Relaxed point defects in ZrAl4C4 (P-3m1)

Each is one defect in a periodic cell, named by the atoms that it adds and removes. Nearby atoms may have rearranged, and its site needn't be the most stable one. Unless it was free, the lattice is the bulk crystal's, which may come from another functional.

One interstitial He atom (Al24C24HeZr6), relaxed in r2SCAN with the lattice free:
55
Lattice="0 0 22.0093 5.0158 2.8959 22.0093 -5.0158 2.8959 22.0093" pbc="T T T"
Al 0 0.002 3.642
C 0 0.002 5.577
Al 0 0.003 14.27
Al -3.344 1.931 16.094
Al 0 1.931 16.098
Al 3.344 1.931 16.094
C 0 0.001 16.413
Al 0 0 18.347
C -3.344 1.931 19.244
C 0 1.931 19.245
C 3.344 1.931 19.244
Zr -1.672 0.965 20.641
Zr 1.672 0.965 20.641
C 0 0 22.001
Zr -3.344 1.931 23.358
Zr 0 1.931 23.358
Zr 3.344 1.931 23.358
C -1.672 0.965 24.758
C 1.672 0.965 24.758
Al -1.671 2.895 25.652
Al 1.671 2.895 25.652
C -1.67 2.895 27.587
C 1.67 2.895 27.587
Al -1.676 2.898 29.717
Al 1.676 2.898 29.717
C -3.337 3.857 30.087
C 0 3.869 30.087
C 3.337 3.857 30.087
He 0 1.931 31.422
Al -3.27 3.819 32.021
Al 3.27 3.819 32.021
Al 0 3.946 32.021
C -1.677 2.899 33.025
C 1.677 2.899 33.025
Al -3.344 1.931 34.028
Al 0 1.931 33.997
Al 3.344 1.931 34.028
C -3.344 1.931 35.941
C 0 1.931 35.92
C 3.344 1.931 35.941
Al -1.67 2.895 36.28
Al 1.67 2.895 36.28
C -1.671 2.895 38.422
C 1.671 2.895 38.422
Al -1.672 2.896 40.357
Al 1.672 2.896 40.357
Zr 0 3.861 42.651
C -1.672 2.896 44.01
C 1.672 2.896 44.01
C 0 3.862 46.767
Al -3.342 3.86 49.911
Al 0 3.864 49.911
Al 3.342 3.86 49.911
Al 0 5.787 51.726
C 0 5.786 55.034

One interstitial Be atom (Al56BeC56Zr14), relaxed in r2SCAN with the lattice free:
127
Lattice="6.6739 5.7798 0 -5.0054 -14.4494 0 -13.3478 -11.5595 -22.03" pbc="T T T"
Zr -13.347 -21.196 -20.667
Zr -15.016 -18.307 -20.667
Zr -11.678 -18.307 -20.67
Zr -13.347 -15.417 -20.666
Zr -10.01 -15.417 -20.667
Zr -11.678 -12.526 -20.67
Zr -10.01 -9.637 -20.67
C -15.016 -22.16 -19.268
C -13.347 -19.27 -19.268
C -11.678 -16.38 -19.267
C -10.01 -13.49 -19.268
C -11.678 -10.6 -19.267
C -8.341 -10.601 -19.267
C -6.674 -7.71 -19.267
Al -13.346 -17.344 -18.375
Al -10.011 -17.344 -18.375
Al -11.679 -14.452 -18.375
Al -8.342 -14.453 -18.376
Al -10.01 -11.563 -18.375
Al -8.342 -8.674 -18.375
Al -6.672 -5.784 -18.375
C -10.011 -17.343 -16.439
C -11.679 -14.452 -16.44
C -8.342 -14.453 -16.442
C -10.009 -11.563 -16.439
C -6.671 -11.564 -16.44
C -8.343 -8.675 -16.44
C -6.673 -5.785 -16.439
Al -13.346 -19.27 -16.141
Al -11.678 -16.378 -16.14
Al -8.342 -16.38 -16.141
Al -10.01 -13.49 -16.141
Al -8.339 -10.601 -16.14
Al -6.675 -7.711 -16.14
Al -5.005 -4.82 -16.139
Al -10.011 -17.341 -14.313
Al -8.342 -14.453 -14.32
Al -10.008 -11.564 -14.313
Al -6.67 -11.564 -14.312
Al -8.344 -8.676 -14.312
Al -5.005 -8.671 -14.312
Al -6.675 -5.786 -14.313
C -5.005 -4.82 -13.954
C -8.341 -16.379 -13.95
C -10.009 -13.491 -13.95
C -6.674 -13.49 -13.95
C -8.338 -10.602 -13.946
C -5.005 -10.597 -13.946
C -6.676 -7.712 -13.946
Al -8.357 -16.363 -12.05
Al -6.681 -13.512 -12.05
Al -3.313 -7.706 -12.05
Al -5.005 -4.82 -12.059
Al -8.329 -10.613 -12.046
Al -5 -10.583 -12.046
Al -6.69 -7.714 -12.046
C -10.011 -17.33 -11.032
C -8.342 -14.453 -11.017
C -6.663 -11.563 -11.01
C -5.01 -8.665 -11.01
C -6.683 -5.791 -11.032
C -3.324 -5.789 -11.032
C -1.672 -2.903 -11.01
Al -5.023 -12.518 -10.107
Al -5.003 -6.768 -10.107
Al -3.319 -3.846 -10.107
Al -6.687 -15.431 -10.031
Al -8.322 -12.532 -10.031
Al -6.673 -9.637 -10.021
Al -3.341 -9.618 -10.031
Be -5.005 -4.82 -8.344
C -6.741 -15.498 -8.103
C -4.862 -12.612 -8.146
C -6.673 -9.637 -8.093
C -3.372 -9.538 -8.103
C -1.564 -6.765 -8.103
C -5.002 -6.581 -8.146
C -3.481 -3.938 -8.146
Al -6.577 -11.585 -7.721
Al -1.668 -8.674 -7.708
Al -5.034 -8.58 -7.721
Al -1.735 -2.966 -7.721
Al -5.152 -14.545 -7.632
Al -3.342 -11.39 -7.632
Al -3.183 -5.866 -7.632
Al 0.001 -3.857 -5.912
Al -6.72 -15.469 -5.814
Al -3.358 -9.57 -5.814
Al -1.599 -6.762 -5.814
Al -4.977 -12.543 -5.749
Al -3.364 -3.873 -5.749
Al 1.67 -0.936 -5.749
C -5.038 -14.474 -5.583
C -3.337 -11.524 -5.583
C -1.668 -8.674 -5.574
C -5.033 -8.634 -5.603
C -3.302 -5.803 -5.583
C 0.049 -5.779 -5.603
C -1.688 -2.938 -5.603
Al -5.028 -14.466 -3.618
Al -3.335 -11.537 -3.618
Al -1.668 -8.674 -3.623
Al -3.314 -5.797 -3.618
Al 0.014 -5.768 -3.635
Al -1.661 -2.913 -3.635
Al 1.649 -2.89 -3.635
C -5.001 -12.527 -2.809
C -3.344 -9.627 -2.79
C -0.004 -9.648 -2.79
C -1.655 -6.745 -2.79
C 0.001 -3.857 -2.784
C 1.668 -0.965 -2.809
C 3.336 1.92 -2.809
Zr -1.665 -10.6 -1.342
Zr -0.001 -7.708 -1.342
Zr -1.664 -4.822 -1.339
Zr 1.669 -4.817 -1.339
Zr -0.002 -1.933 -1.339
Zr 3.337 -1.933 -1.342
Zr 1.669 0.959 -1.348
C -3.336 -11.565 -0.01
C -1.668 -8.674 -0.01
C 0.001 -5.784 -0.008
C 1.669 -2.893 -0.008
C 0.002 -0.003 -0.01
C 3.337 -0.003 -0.01
C 5.006 2.886 -0.008

One interstitial Ni atom (Al56C56NiZr14), relaxed in r2SCAN with the lattice free:
127
Lattice="6.6838 5.7883 0 -5.0128 -14.4708 0 -13.3676 -11.5767 -22.0012" pbc="T T T"
Zr -13.378 -21.222 -20.678
Zr -15.038 -18.336 -20.675
Zr -11.696 -18.33 -20.65
Zr -13.36 -15.427 -20.678
Zr -10.03 -15.433 -20.675
Zr -11.69 -12.538 -20.675
Zr -10.021 -9.658 -20.678
C -15.008 -22.17 -19.251
C -8.385 -10.596 -19.251
C -6.682 -7.753 -19.251
C -13.38 -19.298 -19.247
C -11.692 -16.388 -19.247
C -10.025 -13.506 -19.239
C -11.686 -10.622 -19.247
Al -13.475 -17.299 -18.413
Al -9.913 -17.305 -18.413
Al -11.687 -14.467 -18.362
Al -8.362 -14.466 -18.362
Al -10.025 -11.586 -18.362
Al -8.354 -8.683 -18.367
Al -6.687 -5.915 -18.413
Ni -11.696 -18.33 -17.294
C -11.697 -20.216 -16.414
C -10.062 -17.388 -16.414
C -8.387 -14.505 -16.408
C -11.708 -14.425 -16.408
C -9.979 -11.589 -16.408
C -6.645 -11.597 -16.414
C -8.354 -8.683 -16.415
Al -8.367 -16.423 -16.091
Al -10.025 -13.506 -16.087
Al -8.328 -10.612 -16.091
Al -6.696 -7.696 -16.091
Al -13.452 -19.345 -16.001
Al -11.696 -16.301 -16.001
Al -4.926 -4.873 -16.001
Al -8.354 -8.683 -14.269
Al -11.697 -20.247 -14.221
Al -10.035 -17.372 -14.221
Al -8.386 -14.499 -14.226
Al -9.985 -11.591 -14.226
Al -6.672 -11.582 -14.221
Al -5.02 -8.641 -14.226
C -8.362 -16.422 -13.921
C -10.025 -13.506 -13.896
C -6.701 -13.516 -13.91
C -8.331 -10.608 -13.921
C -5.011 -10.592 -13.91
C -6.698 -7.7 -13.921
C -4.995 -4.834 -13.91
Al -8.354 -16.413 -11.993
Al -6.692 -13.512 -11.983
Al -8.343 -10.605 -11.993
Al -5.012 -10.601 -11.983
Al -6.694 -7.712 -11.993
Al -3.341 -7.718 -11.978
Al -5.003 -4.829 -11.983
C -11.697 -20.258 -11.024
C -10.025 -17.367 -11.024
C -8.354 -14.476 -11.018
C -6.681 -11.576 -11.024
C -5.017 -8.68 -11.018
C -3.337 -5.786 -11.018
C -1.67 -2.894 -11.021
Al -6.687 -15.438 -10.001
Al -8.354 -12.535 -10.002
Al -5.012 -12.542 -10.006
Al -3.336 -9.651 -10.002
Al -6.682 -9.643 -10.001
Al -5.017 -6.756 -10.002
Al -3.337 -3.862 -10.001
C -6.683 -15.436 -8.098
C -5.012 -12.542 -8.101
C -6.683 -9.647 -8.098
C -3.341 -9.648 -8.098
C -5.013 -6.753 -8.098
C -1.67 -6.753 -8.098
C -3.341 -3.859 -8.098
Al -6.682 -11.576 -7.739
Al -3.341 -11.577 -7.739
Al -5.012 -8.683 -7.738
Al -1.67 -8.682 -7.738
Al -3.341 -5.789 -7.738
Al -1.67 -2.894 -7.737
Al 0 0 -7.739
Al -6.683 -15.436 -5.912
Al -5.012 -12.542 -5.915
Al -3.341 -9.648 -5.912
Al -1.67 -6.753 -5.912
Al -3.341 -3.86 -5.912
Al 0.001 -3.859 -5.912
Al 1.671 -0.964 -5.912
C -3.342 -11.578 -5.609
C -5.012 -8.682 -5.61
C -1.671 -8.683 -5.61
C -3.341 -5.789 -5.61
C 0.002 -5.788 -5.609
C -1.67 -2.894 -5.607
C 0 0.001 -5.609
Al -3.34 -11.575 -3.673
Al -1.672 -8.682 -3.673
Al -3.341 -5.79 -3.673
Al -0.001 -5.789 -3.673
Al -1.67 -2.894 -3.671
Al 1.673 -2.893 -3.673
Al 0.002 -0.002 -3.673
C -5.012 -12.542 -2.773
C -3.343 -9.65 -2.784
C 0 -9.645 -2.78
C -1.667 -6.753 -2.784
C 0.003 -3.86 -2.78
C 1.67 -0.962 -2.784
C 3.341 1.928 -2.78
Zr -1.671 -10.612 -1.379
Zr 0 -7.718 -1.381
Zr -1.67 -4.825 -1.379
Zr 1.672 -4.822 -1.381
Zr 0.001 -1.929 -1.379
Zr 3.343 -1.93 -1.373
Zr 1.673 0.964 -1.381
C -3.342 -11.572 -0.011
C -1.673 -8.683 -0.024
C -0.003 -5.791 -0.011
C 1.673 -2.892 -0.024
C 0.005 -0.002 -0.011
C 3.345 -0.003 -0.024
C 5.014 2.894 -0.021
